Relaxed surfaces of Cu2P (Fm-3m)

Miller indices refer to the conventional cell with roughly a = 5.5 Å. A slab's termination, or an adsorbate's site, needn't be the most stable one. Unless it was free, the lattice is the bulk crystal's, which may come from another functional.

A (111) slab (6 Cu and 3 P atoms), relaxed in r2SCAN:
9
Lattice="3.8509 0 0 -1.9254 3.335 0 0 0 22.0006" pbc="T T F"
Cu 1.925 1.112 7.483
P 0 0 7.786
Cu 0 2.223 8.649
Cu 0 0 10.149
P 0 2.223 11
Cu 1.925 1.112 11.851
Cu 0 2.223 13.351
P 1.925 1.112 14.215
Cu 0 0 14.518

A (111) slab with H2O added as an adsorbate (18 Cu, 2 H, 1 O and 9 P atoms), relaxed in r2SCAN with the first 15 atoms held:
30
Lattice="0 6.6699 0 -5.7763 3.335 0 0 0 22.0006" pbc="T T F"
Cu -1.925 1.112 6.233
Cu -3.851 4.447 6.233
Cu 0 4.447 6.233
P 0 0 6.536
P -1.925 3.335 6.536
P -3.851 6.67 6.536
Cu -3.851 2.223 7.399
Cu 0 2.223 7.399
Cu -1.925 5.558 7.399
Cu 0 0 8.899
Cu -1.925 3.335 8.899
Cu -3.851 6.67 8.899
P -3.851 2.223 9.75
P 0 2.223 9.75
P -1.925 5.558 9.75
Cu -3.856 4.45 10.594
Cu -5.773 7.782 10.573
Cu -1.925 7.779 10.573
Cu -0.046 2.25 12.099
Cu -3.8 2.252 12.103
Cu -1.925 5.499 12.103
P -1.925 1.12 12.925
P -0.007 4.441 12.925
P -3.833 4.436 12.958
Cu -5.775 3.336 13.174
Cu -3.851 6.668 13.173
Cu -1.936 3.34 13.559
H -1.293 2.089 15.699
O -1.426 3.045 15.706
H -0.535 3.416 15.701

A (111) slab with NH3 added as an adsorbate (18 Cu, 3 H, 1 N and 9 P atoms), relaxed in r2SCAN with the first 15 atoms held:
31
Lattice="0 6.6699 0 -5.7763 3.335 0 0 0 22.0006" pbc="T T F"
Cu -1.925 1.112 6.233
Cu -3.851 4.447 6.233
Cu 0 4.447 6.233
P 0 0 6.536
P -1.925 3.335 6.536
P -3.851 6.67 6.536
Cu -3.851 2.223 7.399
Cu 0 2.223 7.399
Cu -1.925 5.558 7.399
Cu 0 0 8.899
Cu -1.925 3.335 8.899
Cu -3.851 6.67 8.899
P -3.851 2.223 9.75
P 0 2.223 9.75
P -1.925 5.558 9.75
Cu -1.931 1.115 10.578
Cu -3.845 4.45 10.578
Cu 0 4.44 10.578
Cu 0 2.152 12.1
Cu -3.913 2.259 12.1
Cu -1.863 5.594 12.1
P -1.912 1.104 12.94
P -3.864 4.439 12.94
P 0 4.462 12.94
Cu -1.925 3.335 13.15
Cu -3.851 6.67 13.149
Cu 0 0 13.617
N 0 0 15.707
H -0.031 0.949 16.058
H -4.939 2.887 16.058
H -0.806 6.169 16.058
